Relaxed surfaces of CoNi3Si4 (P21/m)

Miller indices refer to the conventional cell with roughly a = 5.3 Å, b = 3.2 Å, c = 11.5 Å, beta = 90.1°. A slab's termination, or an adsorbate's site, needn't be the most stable one. Unless it was free, the lattice is the bulk crystal's, which may come from another functional.

A (012) slab (8 Co, 24 Ni and 32 Si atoms), relaxed in r2SCAN:
64
Lattice="5.1233 0 0 -0.0324 13.0484 0 0 0 24.3821" pbc="T T F"
Si 1.624 5.515 7.238
Si 0.884 8.813 7.182
Si 1.632 12.086 7.244
Si 0.871 2.274 7.282
Co 0.021 0.332 7.94
Ni 2.581 3.589 7.909
Ni -0.012 6.871 7.916
Ni 2.544 10.121 7.943
Ni 2.514 0.949 8.149
Ni 2.485 7.471 8.145
Ni 0.046 10.731 8.14
Co 0.076 4.2 8.169
Si 4.182 2.267 8.842
Si 3.519 5.52 8.806
Si 4.175 8.805 8.821
Si 3.509 12.078 8.849
Si 0.914 0.84 9.899
Si 1.59 4.071 9.876
Si 0.93 7.352 9.895
Si 1.588 10.631 9.913
Ni 5.069 5.416 10.63
Ni 2.59 8.689 10.616
Co 5.073 11.964 10.59
Ni 2.596 2.144 10.655
Co 0.016 2.743 10.888
Ni 2.524 5.977 10.913
Ni 0.013 9.234 10.933
Ni 2.517 12.513 10.943
Si 4.248 0.801 11.716
Si 3.487 4.028 11.705
Si 4.163 7.311 11.712
Si 3.555 10.616 11.723
Si 1.536 2.432 12.659
Si 0.928 5.738 12.671
Si 1.604 9.021 12.677
Si 0.843 12.248 12.666
Ni 2.574 0.535 13.44
Ni 5.078 3.814 13.449
Ni 2.567 7.072 13.469
Co 5.075 10.305 13.494
Ni 2.495 10.904 13.727
Co 0.018 1.084 13.792
Ni 2.501 4.36 13.766
Ni 0.022 7.632 13.752
Si 3.503 2.417 14.469
Si 4.161 5.696 14.487
Si 3.501 8.978 14.506
Si 4.177 12.208 14.483
Si 1.582 0.971 15.533
Si 0.909 10.781 15.54
Si 0.916 4.243 15.561
Si 1.572 7.528 15.576
Ni 5.045 2.317 16.242
Ni 2.606 5.577 16.237
Co 5.015 8.848 16.213
Ni 2.577 12.099 16.233
Ni 2.547 2.927 16.44
Co 5.07 12.717 16.442
Ni 5.103 6.178 16.466
Ni 2.51 9.459 16.473
Si 3.459 0.962 17.138
Si 3.467 7.534 17.144
Si 4.22 10.775 17.1
Si 4.207 4.236 17.2

A (21-2) slab (12 Co, 36 Ni and 48 Si atoms), relaxed in r2SCAN:
96
Lattice="8.2905 0 0 3.1461 11.9915 0 0 0 24.7652" pbc="T T F"
Si 5.064 3.123 7.325
Si 10.708 9.516 7.278
Si 6.695 1.158 7.482
Si 4.15 7.29 7.506
Ni 7.252 3.498 7.608
Ni 1.926 6.722 7.647
Si 6.549 8.054 7.64
Ni 4.658 9.517 7.609
Co 4.468 0.781 7.683
Si 0.762 2.012 7.673
Ni 2.891 2.865 7.92
Ni 5.924 5.801 7.863
Co 8.686 8.81 7.949
Ni 3.36 11.757 7.891
Si 8.286 5.496 8.017
Si 5.78 11.394 8.15
Si 8.174 10.801 8.694
Si 2.438 4.844 8.756
Co 1.917 1.121 9.446
Ni 8.991 3.535 9.5
Ni 4.638 4.127 9.455
Ni 7.599 7.151 9.507
Si 9.882 7.87 9.548
Co 6.458 9.504 9.501
Ni 10.375 10.151 9.525
Si 4.129 1.839 9.553
Si 6.631 2.839 9.621
Ni 6.109 0.552 9.692
Ni 3.541 6.57 9.689
Si 4.093 8.92 9.654
Si 5.76 5.991 10.125
Si 0.077 0.035 10.187
Si 8.213 5.309 10.735
Si 5.612 11.253 10.73
Ni 2.189 4.789 11.241
Si 1.572 2.458 11.319
Ni 7.922 10.786 11.267
Co 7.613 1.846 11.375
Ni 5.098 7.825 11.355
Si 7.329 8.534 11.358
Si 4.041 3.45 11.547
Ni 6.317 4.193 11.49
Ni 3.48 1.175 11.617
Ni 9.214 7.182 11.637
Si 9.781 9.463 11.573
Co 3.723 10.197 11.565
Si 5.805 0.648 12.04
Si 3.217 6.666 12.014
Si 8.214 0.025 12.725
Si 5.658 5.998 12.751
Ni 7.951 5.482 13.128
Ni 5.394 11.488 13.148
Co 5.151 2.466 13.2
Si 7.384 3.201 13.192
Si 4.834 9.214 13.219
Ni 2.558 8.471 13.275
Si 1.545 4.13 13.407
Ni 3.776 4.838 13.41
Si 7.302 10.206 13.446
Co 9.552 10.817 13.39
Ni 0.953 1.878 13.499
Ni 6.685 7.875 13.524
Si 3.263 1.411 14.035
Si 8.952 7.355 14.03
Si 5.651 0.637 14.578
Si 3.114 6.673 14.64
Ni 7.91 0.121 15.073
Si 4.781 3.744 15.111
Ni 5.333 6.093 15.076
Si 10.534 9.825 15.144
Ni 6.79 2.512 15.24
Si 7.283 4.794 15.217
Si 4.745 10.824 15.212
Co 2.416 3.16 15.264
Ni 9.566 5.512 15.258
Ni 4.237 8.537 15.31
Ni 8.174 9.129 15.265
Co 6.957 11.542 15.319
Si 6.437 7.82 16.01
Si 0.7 1.862 16.072
Si 3.094 1.269 16.615
Si 8.879 7.168 16.749
Co 8.479 3.854 16.816
Ni 5.983 9.799 16.846
Ni 5.515 0.907 16.875
Ni 2.95 6.863 16.902
Si 2.325 4.61 17.125
Ni 6.948 5.942 17.119
Si 8.112 10.652 17.092
Co 4.407 11.882 17.082
Ni 4.216 3.146 17.156
Ni 9.913 9.166 17.157
Si 4.725 5.374 17.259
Si 10.47 11.506 17.283
Si 3.81 9.541 17.44
Si 6.457 3.147 17.487

A (212) slab (12 Co, 36 Ni and 48 Si atoms), relaxed in r2SCAN:
96
Lattice="8.2905 0 0 -3.1861 12.0086 0 0 0 24.6906" pbc="T T F"
Si 5.912 5.584 7.214
Si 3.49 0.016 7.333
Si -0.62 8.07 7.443
Si 5.165 2.083 7.508
Co 2.507 11.876 7.543
Si 7.503 1.317 7.605
Ni -0.113 5.811 7.558
Si 1.766 7.275 7.567
Ni 2.864 2.559 7.658
Ni 5.422 8.7 7.662
Ni 1.179 9.547 7.805
Ni 1.365 0.533 7.947
Co 6.891 3.541 7.885
Ni 3.936 6.502 7.887
Si 0.939 3.842 7.951
Si 3.528 9.944 8.01
Si 3.417 4.506 8.697
Si -2.286 10.553 8.814
Ni 2.864 8.207 9.424
Si 5.028 0.483 9.549
Ni 0.31 2.206 9.482
Ni 5.631 5.207 9.487
Ni 1.674 5.82 9.468
Si 5.153 7.485 9.507
Co -0.124 11.219 9.474
Ni 4.236 11.83 9.49
Si 2.651 1.502 9.61
Co 4.578 2.804 9.598
Si -0.7 6.487 9.56
Ni -1.187 8.773 9.638
Si 6.744 3.343 10.114
Si 1.017 9.376 10.081
Si 0.916 4.029 10.734
Si 3.486 10.047 10.741
Ni 3.167 4.554 11.2
Co -2.55 10.534 11.232
Ni 6.066 1.51 11.321
Si 2.594 6.835 11.32
Ni 0.366 7.517 11.295
Si 0.046 0.798 11.361
Ni -0.992 5.157 11.481
Si 5.004 5.875 11.527
Ni 1.559 11.153 11.487
Si -0.756 11.897 11.501
Co 1.862 2.146 11.622
Ni 4.474 8.146 11.578
Si 4.141 2.654 11.891
Si -1.519 8.681 11.954
Si 6.624 3.327 12.737
Si 0.964 9.355 12.8
Ni 0.631 3.862 13.112
Co 3.242 9.863 13.069
Si 5.86 0.111 13.189
Ni 3.545 0.856 13.203
Si 0.101 6.134 13.164
Ni 6.096 6.852 13.21
Si 5.059 11.211 13.329
Ni 4.738 4.492 13.395
Si 2.511 5.174 13.37
Ni -0.961 10.499 13.37
Co 7.655 1.474 13.458
Ni 1.938 7.455 13.491
Si 1.618 1.961 13.95
Si 4.189 7.98 13.956
Si 4.088 2.632 14.61
Si -1.64 8.666 14.577
Ni 6.291 3.235 15.053
Si 5.805 5.521 15.13
Co 0.526 9.205 15.093
Si 2.454 10.506 15.08
Si 0.076 11.525 15.142
Ni 0.868 0.179 15.201
Co 5.229 0.789 15.217
Si -0.048 4.524 15.184
Ni 3.43 6.188 15.223
Ni -0.527 6.801 15.203
Ni 4.794 9.803 15.208
Ni 2.24 3.801 15.266
Si 7.391 1.456 15.877
Si 1.688 7.503 15.994
Si 1.576 2.064 16.68
Si 4.165 8.166 16.739
Ni 3.74 11.476 16.744
Ni 1.168 5.506 16.804
Co -1.787 8.468 16.806
Ni 3.925 2.461 16.886
Ni -0.318 3.308 17.029
Ni 2.24 9.449 17.033
Co 2.597 0.132 17.147
Si 3.338 4.734 17.124
Ni 5.218 6.198 17.132
Si -2.398 10.691 17.086
Si 5.724 3.939 17.248
Si -0.06 9.926 17.183
Si 1.615 11.992 17.358
Si -0.808 6.425 17.477

A (213) slab (12 Co, 36 Ni and 48 Si atoms), relaxed in r2SCAN:
96
Lattice="8.2905 0 0 -0.6239 12.8292 0 0 0 24.6899" pbc="T T F"
Ni 5.266 9.401 7.346
Si 0.336 12.766 7.424
Ni 1.195 10.348 7.609
Co 2.534 12.524 7.595
Si 0.846 8.129 7.73
Si 3.457 10.518 7.822
Si 4.968 1.064 7.888
Si 2.629 1.88 7.897
Si 3.404 5.166 8.042
Ni 7.106 0.224 8.109
Ni 0.332 2.279 8.116
Co 4.379 3.193 8.519
Ni 5.614 5.448 8.462
Si 6.715 3.488 8.566
Si 7.495 6.692 8.659
Si 5.101 7.666 8.673
Si 6.08 10.946 8.701
Ni 1.55 6.197 8.756
Ni 2.833 8.537 8.912
Ni 7.177 8.999 9.056
Si 0.851 4.105 9.392
Co -0.084 11.579 9.399
Ni 4.265 12.114 9.487
Si 1.871 12.817 9.679
Si 1.001 9.669 9.779
Si 0.099 0.969 9.907
Ni 6.063 1.666 9.874
Co 2.041 2.264 10.07
Ni 3.048 4.624 10.313
Ni 7.318 5.176 10.417
Si 3.492 10.169 10.443
Si 4.974 5.845 10.554
Si 2.608 6.895 10.62
Ni 0.356 7.586 10.579
Si 4.2 2.697 10.698
Ni 4.51 8.142 10.888
Co 5.702 10.561 11.047
Si 6.631 3.24 11.443
Si 6.768 8.618 11.372
Ni 1.564 11.172 11.384
Si 7.513 11.883 11.482
Si 5.145 12.811 11.479
Ni 3.506 0.71 11.596
Ni 0.629 3.714 11.861
Co 7.573 1.268 12
Si 0.078 5.958 12.237
Si 1.584 1.746 12.295
Ni 4.762 4.293 12.326
Ni 6.071 6.632 12.364
Si 0.958 9.178 12.395
Si 2.465 4.966 12.453
Co 3.259 9.656 12.69
Ni 1.913 7.211 12.829
Ni 7.326 10.214 13.094
Si 4.202 7.685 13.247
Si 5.064 10.943 13.211
Si 2.696 11.871 13.208
Si 4.065 2.306 13.318
Ni 0.354 12.582 13.306
Co 5.131 0.363 13.643
Ni 6.323 2.783 13.802
Si 6.633 8.227 13.992
Ni 2.186 3.338 14.111
Si -0.065 4.029 14.07
Si 5.859 5.079 14.136
Si 7.34 0.755 14.247
Ni 3.515 5.748 14.273
Ni 7.785 6.3 14.377
Co 0.501 8.66 14.62
Ni 4.769 9.258 14.816
Si 2.444 9.955 14.783
Si 1.541 1.255 14.911
Si 0.048 10.936 15.011
Ni 5.944 11.639 15.203
Si 1.691 6.819 15.298
Co 2.002 12.174 15.291
Ni 3.656 1.925 15.634
Ni 8 2.387 15.778
Ni 0.992 4.728 15.934
Si 5.732 3.259 16.017
Si 3.338 4.233 16.031
Si 4.129 12.808 15.989
Si 4.118 7.436 16.124
Ni 5.219 5.477 16.228
Co 6.454 7.732 16.171
Si 7.429 5.759 16.648
Ni 2.21 8.645 16.574
Ni 3.727 10.7 16.581
Si -0.087 9.044 16.793
Si 5.865 9.86 16.802
Si 7.376 0.407 16.868
Si 1.696 2.795 16.96
Ni 1.347 0.576 17.081
Co 7.675 11.229 17.095
Ni 5.567 1.523 17.344
Si 1.582 10.987 17.266

A (211) slab (12 Co, 36 Ni and 48 Si atoms), relaxed in r2SCAN:
96
Lattice="8.2905 0 0 2.5422 11.4863 0 0 0 26.3119" pbc="T T F"
Si 3.233 3.911 7.111
Si 7.547 5.536 7.437
Ni 5.502 4.474 7.586
Ni 1.474 5.233 7.621
Si 2.569 0.874 8.052
Ni 8.565 1.462 8.142
Si 4.949 0.111 8.24
Co 4.301 2.308 8.187
Si 6.597 2.637 8.232
Si 3.447 10.208 8.204
Co 5.661 10.217 8.426
Ni 9.657 10.954 8.737
Si 9.002 3.599 8.89
Si 2.577 6.69 8.936
Ni 8.555 7.04 8.941
Ni 4.405 8.076 9.066
Si 4.941 5.834 9.22
Si 6.747 8.407 9.151
Ni 3.158 4.38 9.365
Ni 7.117 4.869 9.614
Co 1.993 1.992 9.949
Si 9.147 9.107 9.885
Ni 5.985 1.307 10.017
Si 8.357 0.693 10.237
Si 4.981 11.149 10.302
Si 4.159 2.629 10.381
Ni 7.396 10.481 10.352
Co 3.021 9.88 10.471
Ni 6.044 6.916 10.883
Si 8.317 6.158 11.013
Si 6.591 3.257 11.052
Ni 1.896 7.512 11.059
Ni 8.888 3.916 11.308
Si 2.474 5.28 11.302
Ni 4.785 4.65 11.403
Si 4.157 8.161 11.357
Ni 3.516 0.978 11.846
Si 6.649 8.937 11.844
Si 5.767 0.237 12.062
Co 7.578 1.61 12.164
Si 1.585 2.159 12.255
Co 8.891 9.482 12.319
Ni 4.722 10.148 12.433
Si 2.406 10.855 12.376
Si 4.079 3.016 12.94
Ni 3.53 6.547 12.878
Ni 7.675 7.181 12.931
Si 5.793 5.882 13.015
Si 8.206 4.889 13.297
Ni 6.324 3.59 13.381
Ni 2.178 4.224 13.434
Si 9.92 7.755 13.372
Ni 0.986 0.623 13.879
Si 5.845 11.402 13.936
Co 5.108 1.289 13.993
Si 4.124 8.612 14.057
Co 6.421 9.162 14.148
Si 8.232 10.534 14.25
Si 7.35 1.834 14.468
Ni 2.193 9.793 14.466
Ni 9.214 6.121 14.909
Si 1.551 2.61 14.955
Si 3.235 5.492 15.01
Ni 5.111 6.855 15.004
Ni 3.813 3.259 15.253
Si 5.682 4.614 15.299
Si 7.408 7.514 15.26
Ni 7.954 3.855 15.428
Co 2.688 0.891 15.841
Si 9.84 8.142 15.931
Ni 6.603 0.29 15.96
Si 3.27 11.108 16.01
Si 5.642 10.078 16.075
Ni 8.014 9.464 16.295
Si 4.852 1.664 16.427
Co 3.715 8.78 16.363
Ni 6.882 5.902 16.698
Ni 2.551 6.391 16.947
Si 9.057 4.937 17.092
Si 7.252 2.364 17.161
Ni 1.304 2.696 17.246
Ni 5.444 3.731 17.371
Si 3.131 4.081 17.376
Si 4.997 7.172 17.422
Ni 6.884 11.304 17.575
Co 8.338 0.554 17.886
Si 2.262 0.563 18.108
Si 7.402 8.135 18.079
Co 9.698 8.464 18.125
Si 9.05 10.66 18.072
Ni 5.433 9.309 18.17
Si 3.14 9.897 18.26
Ni 4.235 5.538 18.691
Ni 8.496 6.298 18.726
Si 6.452 5.235 18.875
Si 2.476 6.86 19.201

A (112) slab (10 Co, 30 Ni and 40 Si atoms), relaxed in r2SCAN:
80
Lattice="6.072 0 0 -2.601 12.5783 0 0 0 26.1274" pbc="T T F"
Ni 5.706 0.861 7.457
Ni 1.385 7.099 7.48
Si 3.567 1.403 7.805
Si -0.756 7.666 7.762
Si 1.487 4.956 7.989
Si 5.153 4.357 8.125
Ni 3.64 6.048 8.126
Si 0.899 10.756 8.091
Si 3.314 11.354 8.102
Co -0.645 12.37 8.111
Si 1.302 2.02 8.379
Si 3.036 8.349 8.354
Ni -1.249 9.785 8.378
Co 3.025 3.485 8.455
Ni 0.868 8.737 9.243
Ni 5.191 2.397 9.317
Ni -0.057 6.171 9.447
Ni 1.706 12.476 9.504
Si 2.039 0.272 10.237
Si 3.84 6.559 10.265
Ni 2.126 5.041 10.392
Co -2.223 11.287 10.489
Si 3.543 3.271 10.619
Si -0.083 4.184 10.611
Si -0.796 9.543 10.616
Si 1.648 10.493 10.595
Co 1.392 2.483 10.65
Ni 3.07 8.722 10.708
Si 1.368 7.182 10.921
Si 5.782 0.91 11.015
Ni 3.496 1.249 11.713
Ni -0.849 7.535 11.759
Ni 4.3 5 12.013
Ni -0.041 11.298 11.974
Si 2.057 5.378 12.652
Si -2.28 11.703 12.699
Co 2.17 10.14 12.817
Si 1.72 2.034 12.935
Ni 0.386 3.828 12.921
Si 3.538 8.403 13.011
Si 4.256 2.969 13.117
Ni 1.336 7.544 13.207
Si 0.002 9.339 13.192
Co 5.624 1.232 13.311
Si 1.401 12.248 13.428
Si -0.335 5.995 13.475
Ni 3.494 6.372 14.115
Ni 1.762 0.075 14.153
Ni 2.57 3.837 14.368
Ni -1.774 10.124 14.414
Si 2.012 10.462 15.113
Si 0.354 4.19 15.206
Ni 4.724 2.65 15.419
Si 0.074 0.879 15.533
Si 2.518 1.83 15.512
Si 1.805 7.188 15.516
Si 4.25 8.101 15.508
Co 0.33 8.889 15.477
Co 3.944 0.085 15.639
Ni -0.404 6.331 15.735
Si 3.954 4.813 15.863
Si -0.317 11.101 15.89
Ni 3.487 11.474 16.623
Ni 1.779 5.201 16.68
Ni 2.603 8.976 16.81
Ni 0.854 2.635 16.884
Ni 2.971 1.587 17.749
Co -1.303 7.887 17.672
Si 0.42 9.353 17.748
Si 4.757 3.023 17.774
Si 4.48 0.019 18.026
Si 0.823 0.616 18.036
Ni 4.154 5.324 18.002
Si 2.641 7.016 18.002
Co -0.234 11.581 18.016
Si 0.235 6.416 18.138
Si -1.845 9.969 18.322
Si 2.478 3.706 18.366
Ni 0.337 4.273 18.647
Ni 2.088 10.511 18.67

A (013) slab (10 Co, 30 Ni and 40 Si atoms), relaxed in r2SCAN:
80
Lattice="5.1233 0 0 -0.0324 14.9454 0 0 0 26.8862" pbc="T T F"
Si 1.629 12.599 7.257
Ni 2.659 10.637 7.704
Si 0.897 1.026 7.809
Ni 0.056 11.218 7.932
Co 0.01 13.945 8.007
Si 4.326 9.141 8.205
Si 1.598 4.219 8.413
Ni 2.478 14.439 8.371
Ni 2.583 2.195 8.692
Si 0.835 7.564 8.846
Si 3.586 12.478 8.763
Co 0.07 2.733 9.083
Si 4.175 0.676 9.284
Ni 5.1 5.453 9.329
Ni 2.449 6.003 9.583
Si 1.531 10.705 9.568
Ni 2.587 8.692 9.808
Si 3.505 3.949 9.937
Si 0.855 13.962 10.061
Ni 0.006 9.165 10.428
Co 5.064 11.918 10.537
Si 4.127 7.127 10.595
Si 1.595 2.283 10.711
Ni 2.515 12.459 10.857
Ni 2.58 0.213 11.051
Si 0.967 5.511 11.34
Si 3.475 10.412 11.284
Co 0.011 0.768 11.384
Ni 5.071 3.482 11.684
Si 4.219 13.654 11.873
Si 1.645 8.724 11.976
Ni 2.53 3.933 12.121
Si 3.512 1.867 12.444
Ni 2.59 6.66 12.386
Si 0.873 11.956 12.576
Ni 0.016 7.196 12.701
Co 5.074 9.911 12.906
Si 1.523 0.166 13.084
Si 4.192 5.133 13.115
Ni 2.495 10.381 13.375
Ni 2.563 13.114 13.511
Si 0.899 3.416 13.771
Si 3.568 8.383 13.802
Co -0.015 13.584 13.98
Ni 5.075 1.354 14.185
Si 4.186 11.539 14.311
Si 1.579 6.682 14.442
Ni 2.501 1.889 14.5
Ni 2.561 4.617 14.765
Si 3.414 14.771 14.91
Si 0.84 9.841 15.014
Ni 0.02 5.067 15.202
Si 4.124 3.039 15.546
Co 5.08 7.781 15.502
Si 1.584 13.083 15.602
Ni 2.511 8.336 15.836
Ni 2.544 11.036 16.029
Si 3.496 6.267 16.175
Si 0.964 1.422 16.291
Co -0.006 11.577 16.349
Ni 5.052 14.33 16.458
Si 4.203 9.533 16.825
Si 1.586 4.6 16.949
Ni 2.472 14.803 17.079
Ni 2.642 2.547 17.303
Si 3.528 12.79 17.318
Ni 5.114 3.097 17.557
Si 0.916 7.873 17.602
Co 5.021 5.817 17.803
Si 4.256 0.985 18.041
Si 1.473 11.016 18.123
Ni 2.508 6.354 18.194
Si 3.493 4.331 18.473
Ni 2.581 9.056 18.515
Si 0.732 14.354 18.681
Co 5.049 9.55 18.879
Ni 5.002 12.277 18.954
Si 4.194 7.523 19.077
Ni 2.4 12.858 19.182
Si 3.43 10.896 19.629

A (213) slab (12 Co, 36 Ni and 48 Si atoms), relaxed in r2SCAN:
96
Lattice="8.2905 0 0 -0.6239 12.8292 0 0 0 24.8555" pbc="T T F"
Ni 6.007 7.97 7.442
Si 3.543 0.773 7.49
Si 3.8 8.958 7.567
Co 5.761 0.59 7.668
Ni 3.888 11.242 7.695
Si 7.566 1.972 7.937
Si 5.199 2.764 7.972
Si 5.898 5.901 8.042
Si 6.163 11.441 7.98
Ni 1.39 1.115 8.173
Ni 2.893 3.217 8.179
Ni -0.138 6.48 8.492
Co 6.96 4.075 8.578
Si 0.982 4.488 8.661
Si 1.815 7.81 8.705
Si 7.696 8.807 8.7
Si 0.258 11.827 8.738
Ni 4.11 7.115 8.881
Ni 5.42 9.551 9.12
Ni 1.338 9.985 9.278
Si 3.439 5.021 9.47
Co 2.429 12.462 9.464
Ni 7.458 0.249 9.612
Si 5.05 0.877 9.743
Si 3.532 10.581 9.835
Si 2.668 1.883 9.936
Ni 0.364 2.623 9.928
Co 4.61 3.176 10.131
Ni 5.659 5.589 10.378
Ni 1.622 6.173 10.416
Si 7.576 6.841 10.614
Si 6.066 11.152 10.62
Ni 2.921 8.537 10.694
Si 6.775 3.633 10.754
Si 5.18 7.855 10.758
Ni 7.1 9.109 10.999
Co 0.017 11.542 11.137
Si 0.932 4.22 11.488
Si 1.05 9.58 11.521
Ni 4.105 12.111 11.475
Si 2.429 0.018 11.564
Si 0.069 0.954 11.582
Ni 6.068 1.649 11.659
Ni 3.215 4.673 11.902
Co 1.892 2.243 12.023
Si 2.625 6.897 12.323
Si 4.162 2.704 12.366
Ni 7.334 5.246 12.377
Si 5.041 5.932 12.532
Ni 0.333 7.583 12.478
Si 3.505 10.125 12.489
Co 5.774 10.586 12.833
Ni 4.452 8.156 12.954
Ni 1.599 11.18 13.196
Si 6.617 3.25 13.335
Si 7.597 11.875 13.274
Si 5.238 12.811 13.291
Ni 3.561 0.718 13.381
Si 6.735 8.609 13.367
Co 7.65 1.287 13.719
Ni 0.566 3.72 13.856
Si 2.487 4.975 14.097
Si 0.892 9.196 14.101
Si 1.6 1.677 14.236
Ni 4.745 4.292 14.162
Si 0.09 5.989 14.242
Ni 6.044 6.656 14.44
Ni 2.008 7.241 14.477
Co 3.057 9.654 14.725
Ni 7.303 10.206 14.928
Si 4.998 10.946 14.92
Si 4.135 2.248 15.021
Si 2.617 11.952 15.113
Ni 0.209 12.581 15.244
Co 5.238 0.367 15.392
Si 4.228 7.808 15.385
Ni 6.328 2.844 15.577
Ni 2.247 3.278 15.736
Ni 3.556 5.714 15.974
Si 7.408 1.002 16.117
Si -0.029 4.023 16.156
Si 5.852 5.02 16.15
Si 6.684 8.341 16.195
Co 0.706 8.754 16.278
Ni 7.804 6.349 16.363
Ni 4.774 9.612 16.677
Ni 6.276 11.715 16.682
Si 1.768 6.928 16.813
Si 1.503 1.388 16.875
Si 2.468 10.066 16.884
Si 0.1 10.857 16.918
Ni 3.778 1.587 17.161
Co 1.905 12.239 17.188
Si 3.866 3.871 17.288
Ni 1.66 4.86 17.414
Si 4.124 12.056 17.365

A (11-2) slab (10 Co, 30 Ni and 40 Si atoms), relaxed in r2SCAN:
80
Lattice="6.072 0 0 2.5464 12.5631 0 0 0 26.1435" pbc="T T F"
Ni 2.644 5.868 7.43
Co 7.006 12.104 7.357
Si 6.586 5.292 7.819
Si 4.9 11.587 7.776
Si 2.796 7.97 8.003
Ni 0.692 0.63 8.104
Si 4.629 1.564 8.066
Ni 4.93 6.924 8.112
Si 6.497 8.587 8.085
Si 2.152 2.342 8.217
Si 2.56 10.947 8.34
Ni 6.045 3.189 8.409
Si 4.253 4.624 8.378
Ni 4.346 9.478 8.367
Co 2.119 4.302 9.247
Ni 6.468 10.581 9.248
Co 3.027 0.573 9.394
Ni 7.268 6.835 9.462
Si 0.841 0.271 10.285
Si 5.064 6.441 10.273
Ni 3.373 8.004 10.404
Ni 5.128 1.74 10.453
Si 2.839 2.503 10.622
Si 6.571 3.519 10.647
Si 7.23 8.827 10.591
Si 4.794 9.782 10.594
Ni 4.309 4.275 10.731
Ni 2.572 10.6 10.727
Si 2.582 5.81 10.936
Si 6.938 12.147 10.913
Ni 4.725 11.778 11.737
Co 6.447 5.512 11.761
Ni 5.558 8.028 11.958
Co 1.19 1.756 12.058
Si 5.084 1.374 12.712
Si 3.341 7.635 12.677
Ni 3.386 2.91 12.913
Ni 7.708 9.196 12.915
Si 4.819 4.641 13.047
Si 3.031 10.962 13.033
Si 1.153 3.758 13.096
Si 5.487 10.001 13.11
Ni 2.586 5.49 13.231
Ni 6.882 11.767 13.228
Si 6.96 7.026 13.432
Si 2.631 0.765 13.466
Co 4.782 6.644 14.085
Ni 0.414 0.372 14.185
Co 5.597 2.887 14.383
Ni 3.793 9.184 14.406
Si 3.39 2.59 15.208
Si 7.653 8.816 15.23
Ni 1.663 4.125 15.413
Ni 5.947 10.363 15.417
Si 5.473 4.881 15.496
Si 3.133 5.897 15.521
Si 3.724 11.181 15.549
Si 7.361 12.136 15.553
Ni 2.599 0.396 15.739
Ni 6.915 6.66 15.691
Si 0.908 1.959 15.871
Si 5.131 8.129 15.858
Ni 4.776 1.565 16.682
Co 2.945 7.827 16.75
Co 3.853 4.097 16.896
Ni 8.122 10.382 16.896
Ni 5.999 5.211 17.734
Si 1.719 3.776 17.766
Si 5.958 10.016 17.803
Ni 4.172 11.484 17.776
Si 3.82 6.057 17.927
Ni 1.042 1.476 18.031
Ni 5.28 7.77 18.039
Si 3.176 0.43 18.14
Si 7.415 6.836 18.078
Si 8.094 12.376 18.059
Si 5.458 3.107 18.324
Si 3.618 9.375 18.368
Ni 3.328 2.532 18.713
Co 7.585 8.859 18.786
